Relaxed point defects in Gd3Y13O24 (P1)

Each is one defect in a periodic cell, named by the atoms that it adds and removes. Nearby atoms may have rearranged, and its site needn't be the most stable one. Unless it was free, the lattice is the bulk crystal's, which may come from another functional.

One interstitial As atom (AsGd6O48Y26, net moment 13 μB), relaxed in r2SCAN with the lattice free:
81
Lattice="-6.1728 -8.7925 -0.0895 6.1775 -4.3223 7.551 6.2428 -4.2146 22.6609" pbc="T T T"
Gd 0.011 -0.021 0.034
Y -3.024 -7.671 2.29
O 0.838 -2.372 3.789
O -1.8 -6.547 3.854
O -3.632 -8.836 4.245
Gd -2.679 -7.503 5.827
O 2.774 -3.191 5.772
O 0.743 -5.342 5.897
Y 0.424 -3.095 5.869
O -0.461 -8.037 5.974
Y 3.066 -5.452 6.064
O -0.647 -10.844 7.499
O 2.426 -7.094 7.565
Y 0.164 -6.697 7.694
Y 3.259 -2.261 7.785
O 3.933 -4.667 7.982
O 1.033 -12.415 9.437
O 0.787 -5.344 9.39
O -0.325 -7.998 9.513
Y 2.934 -6.119 9.497
Y -0.03 -10.266 9.651
O 2.21 -9.826 9.704
O 4.326 -7.919 9.741
O -2.384 -9.94 9.835
As 4.047 -3.714 10.184
O 4.604 -5.351 10.824
Y 0.343 -13.192 11.488
Y 3.286 -8.87 11.495
O 2.205 -6.815 11.543
O -0.3 -10.883 11.836
Gd 3.529 -5.649 13.083
O 2.261 -9.89 13.243
O 4.382 -7.828 13.263
O 5.734 -5.197 13.569
Y 0.062 -9.714 13.685
O 2.626 -13.224 14.959
Gd 3.164 -8.628 15.04
O 2.554 -6.317 15.023
O -0.538 -11.303 15.205
O 4.116 -10.671 15.345
Y 0.422 -13.322 15.493
O 7.19 -6.805 15.536
O 0.936 -8.753 15.617
Y 3.489 -12.163 16.912
O 4.063 -7.936 17.032
Y 0.07 -10.157 17.163
Y 3.167 -5.78 17.178
O 1.278 -12.064 17.302
O 5.37 -5.349 17.292
Y 6.296 -7.544 17.458
O 3.859 -10.992 18.813
Y 6.169 -10.84 18.779
Y 3.358 -8.752 19.047
O 7.431 -6.312 19.06
Y 6.359 -4.346 19.107
O 5.641 -8.688 19.375
Y 3.394 -15.003 19.472
O 1.345 -12.224 20.82
O 5.882 -11.81 20.801
O 5.353 -5.461 20.815
Y 3.561 -11.679 20.978
Gd 6.619 -7.368 20.989
O 2.699 -9.58 21.086
O 8.945 -7.802 21.074
O 3.904 -13.862 21.233
O 5.774 -8.764 22.556
Y 6.46 -10.9 22.839
Y 3.375 -15.346 22.874
O 7.263 -6.271 22.994
O 4.197 -11.145 23.082
Y 3.558 -8.953 23.085
O 4.044 -13.962 24.551
Y 6.621 -7.775 24.559
O 9.006 -7.873 24.717
O 7.012 -10.003 24.88
O 7.266 -13.172 26.267
Y 9.344 -6.389 26.429
O 5.382 -15.419 26.666
Y 6.66 -11.041 26.845
O 8.993 -10.868 26.841
Gd 6.641 -14.332 28.248
